Relaxed surfaces of Ti2BN (Cmcm)

Miller indices refer to the conventional cell with roughly a = 3.1 Å, b = 17.3 Å, c = 3.0 Å. A slab's termination, or an adsorbate's site, needn't be the most stable one. Unless it was free, the lattice is the bulk crystal's, which may come from another functional.

A (010) slab (2 B, 2 N and 4 Ti atoms), relaxed in r2SCAN with the first 4 atoms held:
8
Lattice="3.0095 0 0 0 3.1368 0 0 0 21.2485" pbc="T T F"
N 2.257 0 6.054
Ti 0.752 1.568 6.212
Ti 2.257 0 8.129
N 0.752 1.568 8.183
Ti 0.752 1.568 10.193
B 2.257 0 10.966
B 0.752 0 11.889
Ti 2.257 1.568 12.62

A (010) slab (2 B, 2 N and 4 Ti atoms), relaxed in r2SCAN with the first 4 atoms held:
8
Lattice="3.0095 0 0 0 3.1368 0 0 0 21.2485" pbc="T T F"
Ti 2.257 1.568 6.145
B 0.752 0 6.873
B 2.257 0 7.81
Ti 0.752 1.568 8.564
Ti 2.257 0 10.525
N 0.752 1.568 10.615
Ti 0.752 1.568 12.526
N 2.257 0 12.655

A (010) slab with CO added as an adsorbate (8 B, 1 C, 8 N, 1 O and 16 Ti atoms), relaxed in r2SCAN with the first 16 atoms held:
34
Lattice="0 6.2736 0 -6.019 -3.1368 0 0 0 21.2485" pbc="T T F"
N -3.762 0 6.054
N -0.752 0 6.054
N -3.762 3.137 6.054
N -0.752 3.137 6.054
Ti -5.267 -1.568 6.212
Ti -5.267 1.568 6.212
Ti -2.257 1.568 6.212
Ti -2.257 4.705 6.212
Ti -3.762 0 8.129
Ti -0.752 0 8.129
Ti -3.762 3.137 8.129
Ti -0.752 3.137 8.129
N -5.267 -1.568 8.183
N -5.267 1.568 8.183
N -2.257 1.568 8.183
N -2.257 4.705 8.183
Ti -5.261 -1.573 10.193
Ti -2.257 1.549 10.185
Ti -5.272 1.564 10.193
Ti -2.257 4.725 10.189
B -3.788 3.127 10.899
B -0.727 3.127 10.9
B -3.766 -0.008 10.995
B -0.749 -0.008 10.995
B -2.257 3.13 11.766
B -5.265 -0.009 11.909
B -2.257 0.023 11.886
B -5.268 3.127 11.909
Ti -3.727 1.627 12.648
Ti -0.787 1.627 12.648
Ti -3.681 -1.636 12.688
Ti -0.833 4.637 12.688
C -2.257 3.007 13.428
O -2.257 4.265 14.103

A (010) slab (8 B, 8 N and 16 Ti atoms), relaxed in HSE06+D4 with the first 16 atoms held:
32
Lattice="0 6.2736 0 -6.019 -3.1368 0 0 0 21.2485" pbc="T T F"
N -3.762 0 6.054
N -0.752 0 6.054
N -3.762 3.137 6.054
N -0.752 3.137 6.054
Ti -5.267 -1.568 6.212
Ti -5.267 1.568 6.212
Ti -2.257 1.568 6.212
Ti -2.257 4.705 6.212
Ti -3.762 0 8.129
Ti -0.752 0 8.129
Ti -3.762 3.137 8.129
Ti -0.752 3.137 8.129
N -5.267 -1.568 8.183
N -5.267 1.568 8.183
N -2.257 1.568 8.183
N -2.257 4.705 8.183
Ti -5.267 -1.568 10.146
Ti -5.267 1.568 10.146
Ti -2.257 1.568 10.146
Ti -2.257 4.705 10.146
B -3.762 0 10.876
B -0.752 0 10.876
B -3.762 3.137 10.876
B -0.752 3.137 10.876
B -5.267 0 11.827
B -2.257 0 11.827
B -5.267 3.137 11.827
B -2.257 3.137 11.827
Ti -3.762 -1.568 12.526
Ti -3.762 1.568 12.526
Ti -0.752 1.568 12.526
Ti -0.752 4.705 12.526

A (010) slab with CO added as an adsorbate (8 B, 1 C, 8 N, 1 O and 16 Ti atoms), relaxed in HSE06+D4 with the first 16 atoms held:
34
Lattice="0 6.2736 0 -6.019 -3.1368 0 0 0 21.2485" pbc="T T F"
N -3.762 0 6.054
N -0.752 0 6.054
N -3.762 3.137 6.054
N -0.752 3.137 6.054
Ti -5.267 -1.568 6.212
Ti -5.267 1.568 6.212
Ti -2.257 1.568 6.212
Ti -2.257 4.705 6.212
Ti -3.762 0 8.129
Ti -0.752 0 8.129
Ti -3.762 3.137 8.129
Ti -0.752 3.137 8.129
N -5.267 -1.568 8.183
N -5.267 1.568 8.183
N -2.257 1.568 8.183
N -2.257 4.705 8.183
Ti -2.257 1.549 10.14
Ti -2.257 4.726 10.146
Ti -5.26 -1.573 10.154
Ti -5.273 1.564 10.154
B -3.787 3.126 10.815
B -0.728 3.126 10.815
B -3.766 -0.006 10.915
B -0.749 -0.007 10.915
B -2.257 3.129 11.688
B -5.267 -0.01 11.849
B -2.257 0.024 11.822
B -5.266 3.127 11.849
Ti -3.676 -1.639 12.601
Ti -3.722 1.632 12.561
Ti -0.792 1.631 12.561
Ti -0.839 4.635 12.6
C -2.257 3.002 13.333
O -2.257 4.257 14.001

A (010) slab with H added as an adsorbate (8 B, 1 H, 8 N and 16 Ti atoms), relaxed in r2SCAN with the first 16 atoms held:
33
Lattice="0 6.2736 0 -6.019 -3.1368 0 0 0 21.2485" pbc="T T F"
N -3.762 0 6.054
N -0.752 0 6.054
N -3.762 3.137 6.054
N -0.752 3.137 6.054
Ti -5.267 -1.568 6.212
Ti -5.267 1.568 6.212
Ti -2.257 1.568 6.212
Ti -2.257 4.705 6.212
Ti -3.762 0 8.129
Ti -0.752 0 8.129
Ti -3.762 3.137 8.129
Ti -0.752 3.137 8.129
N -5.267 -1.568 8.183
N -5.267 1.568 8.183
N -2.257 1.568 8.183
N -2.257 4.705 8.183
Ti -5.271 -1.569 10.204
Ti -5.264 1.568 10.204
Ti -2.257 1.568 10.199
Ti -2.257 4.705 10.18
B -3.769 0.005 10.968
B -0.747 0.005 10.969
B -3.769 3.131 10.968
B -0.747 3.131 10.969
B -5.267 0 11.917
B -2.257 -0.031 11.854
B -5.267 3.136 11.917
B -2.257 3.167 11.853
Ti -3.763 -1.569 12.605
Ti -0.753 4.705 12.606
Ti -3.666 1.568 12.681
Ti -0.849 1.568 12.682
H -2.257 1.568 14.029

A (010) slab with H added as an adsorbate (8 B, 1 H, 8 N and 16 Ti atoms), relaxed in r2SCAN with the first 16 atoms held:
33
Lattice="0 6.2736 0 -6.019 -3.1368 0 0 0 21.2485" pbc="T T F"
N -3.762 0 6.054
N -0.752 0 6.054
N -3.762 3.137 6.054
N -0.752 3.137 6.054
Ti -5.267 -1.568 6.212
Ti -5.267 1.568 6.212
Ti -2.257 1.568 6.212
Ti -2.257 4.705 6.212
Ti -3.762 0 8.129
Ti -0.752 0 8.129
Ti -3.762 3.137 8.129
Ti -0.752 3.137 8.129
N -5.267 -1.568 8.183
N -5.267 1.568 8.183
N -2.257 1.568 8.183
N -2.257 4.705 8.183
Ti -5.267 -1.568 10.195
Ti -5.261 1.568 10.19
Ti -2.263 1.568 10.19
Ti -2.257 4.705 10.195
B -3.762 -0.004 10.966
B -0.752 0 10.959
B -3.762 3.141 10.966
B -0.752 3.137 10.959
B -5.27 0.005 11.89
B -2.253 0.005 11.89
B -5.27 3.132 11.89
B -2.253 3.132 11.89
Ti -3.762 1.568 12.617
Ti -0.738 1.568 12.61
Ti -0.767 4.705 12.61
Ti -3.762 -1.568 12.692
H -3.762 -1.568 14.501

A (010) slab with Cl added as an adsorbate (8 B, 1 Cl, 8 N and 16 Ti atoms), relaxed in r2SCAN with the first 16 atoms held:
33
Lattice="0 6.2736 0 -6.019 -3.1368 0 0 0 21.2485" pbc="T T F"
N -3.762 0 6.054
N -0.752 0 6.054
N -3.762 3.137 6.054
N -0.752 3.137 6.054
Ti -5.267 -1.568 6.212
Ti -5.267 1.568 6.212
Ti -2.257 1.568 6.212
Ti -2.257 4.705 6.212
Ti -3.762 0 8.129
Ti -0.752 0 8.129
Ti -3.762 3.137 8.129
Ti -0.752 3.137 8.129
N -5.267 -1.568 8.183
N -5.267 1.568 8.183
N -2.257 1.568 8.183
N -2.257 4.705 8.183
Ti -5.267 -1.568 10.2
Ti -5.265 1.568 10.2
Ti -2.257 1.568 10.181
Ti -2.257 4.705 10.191
B -3.765 -0.01 10.964
B -0.747 -0.009 10.963
B -3.766 3.146 10.963
B -0.747 3.146 10.963
B -5.266 0 11.919
B -2.256 0.018 11.854
B -5.266 3.136 11.918
B -2.257 3.119 11.854
Ti -3.754 1.568 12.597
Ti -0.759 1.568 12.596
Ti -3.691 -1.569 12.687
Ti -0.821 4.705 12.686
Cl -2.254 4.705 14.757

A (010) slab with Cl added as an adsorbate (8 B, 1 Cl, 8 N and 16 Ti atoms), relaxed in r2SCAN with the first 16 atoms held:
33
Lattice="0 6.2736 0 -6.019 -3.1368 0 0 0 21.2485" pbc="T T F"
N -3.762 0 6.054
N -0.752 0 6.054
N -3.762 3.137 6.054
N -0.752 3.137 6.054
Ti -5.267 -1.568 6.212
Ti -5.267 1.568 6.212
Ti -2.257 1.568 6.212
Ti -2.257 4.705 6.212
Ti -3.762 0 8.129
Ti -0.752 0 8.129
Ti -3.762 3.137 8.129
Ti -0.752 3.137 8.129
N -5.267 -1.568 8.183
N -5.267 1.568 8.183
N -2.257 1.568 8.183
N -2.257 4.705 8.183
Ti -5.267 -1.568 10.209
Ti -5.267 1.568 10.209
Ti -2.257 1.589 10.186
Ti -2.257 4.684 10.186
B -3.777 0 10.942
B -0.738 0 10.942
B -3.761 3.137 11.029
B -0.753 3.137 11.029
B -2.257 0 11.719
B -5.277 0 11.929
B -5.256 3.137 11.929
B -2.257 3.137 11.941
Ti -3.719 -1.505 12.668
Ti -3.719 1.505 12.668
Ti -0.795 1.505 12.668
Ti -0.795 4.768 12.668
Cl -2.257 0 14.54

A (010) slab with Cl added as an adsorbate (8 B, 1 Cl, 8 N and 16 Ti atoms), relaxed in r2SCAN with the first 16 atoms held:
33
Lattice="0 6.2736 0 -6.019 -3.1368 0 0 0 21.2485" pbc="T T F"
N -3.762 0 6.054
N -0.752 0 6.054
N -3.762 3.137 6.054
N -0.752 3.137 6.054
Ti -5.267 -1.568 6.212
Ti -5.267 1.568 6.212
Ti -2.257 1.568 6.212
Ti -2.257 4.705 6.212
Ti -3.762 0 8.129
Ti -0.752 0 8.129
Ti -3.762 3.137 8.129
Ti -0.752 3.137 8.129
N -5.267 -1.568 8.183
N -5.267 1.568 8.183
N -2.257 1.568 8.183
N -2.257 4.705 8.183
Ti -5.266 -1.568 10.195
Ti -5.259 1.568 10.187
Ti -2.265 1.568 10.187
Ti -2.257 4.705 10.195
B -3.762 -0.009 10.966
B -0.752 0 10.952
B -3.762 3.146 10.966
B -0.752 3.137 10.952
B -5.27 0.005 11.891
B -2.254 0.005 11.891
B -5.27 3.132 11.891
B -2.254 3.132 11.891
Ti -3.762 1.568 12.604
Ti -0.744 1.568 12.603
Ti -0.761 4.705 12.603
Ti -3.762 -1.568 12.707
Cl -3.762 -1.568 15.017

A (010) slab with H added as an adsorbate (8 B, 1 H, 8 N and 16 Ti atoms), relaxed in HSE06+D4 with the first 16 atoms held:
33
Lattice="0 6.2736 0 -6.019 -3.1368 0 0 0 21.2485" pbc="T T F"
N -3.762 0 6.054
N -0.752 0 6.054
N -3.762 3.137 6.054
N -0.752 3.137 6.054
Ti -5.267 -1.568 6.212
Ti -5.267 1.568 6.212
Ti -2.257 1.568 6.212
Ti -2.257 4.705 6.212
Ti -3.762 0 8.129
Ti -0.752 0 8.129
Ti -3.762 3.137 8.129
Ti -0.752 3.137 8.129
N -5.267 -1.568 8.183
N -5.267 1.568 8.183
N -2.257 1.568 8.183
N -2.257 4.705 8.183
Ti -2.257 4.705 10.137
Ti -5.274 -1.569 10.161
Ti -5.261 1.568 10.162
Ti -2.257 1.568 10.156
B -3.766 0.003 10.881
B -0.749 0.004 10.881
B -3.766 3.132 10.881
B -0.749 3.132 10.881
B -2.257 -0.032 11.794
B -2.257 3.167 11.794
B -5.267 0 11.855
B -5.267 3.136 11.855
Ti -3.765 -1.569 12.509
Ti -0.751 4.705 12.511
Ti -3.667 1.568 12.584
Ti -0.848 1.568 12.585
H -2.257 1.568 13.931

A (010) slab with Cl added as an adsorbate (8 B, 1 Cl, 8 N and 16 Ti atoms), relaxed in HSE06+D4 with the first 16 atoms held:
33
Lattice="0 6.2736 0 -6.019 -3.1368 0 0 0 21.2485" pbc="T T F"
N -3.762 0 6.054
N -0.752 0 6.054
N -3.762 3.137 6.054
N -0.752 3.137 6.054
Ti -5.267 -1.568 6.212
Ti -5.267 1.568 6.212
Ti -2.257 1.568 6.212
Ti -2.257 4.705 6.212
Ti -3.762 0 8.129
Ti -0.752 0 8.129
Ti -3.762 3.137 8.129
Ti -0.752 3.137 8.129
N -5.267 -1.568 8.183
N -5.267 1.568 8.183
N -2.257 1.568 8.183
N -2.257 4.705 8.183
Ti -2.257 1.568 10.137
Ti -2.257 4.705 10.148
Ti -5.266 -1.568 10.158
Ti -5.268 1.568 10.158
B -3.765 -0.008 10.881
B -0.75 -0.008 10.881
B -3.765 3.145 10.881
B -0.75 3.145 10.881
B -2.257 0.021 11.791
B -2.258 3.116 11.791
B -5.267 0 11.855
B -5.267 3.137 11.855
Ti -3.757 1.568 12.508
Ti -0.757 1.568 12.509
Ti -3.694 -1.569 12.592
Ti -0.821 4.705 12.593
Cl -2.258 4.705 14.646
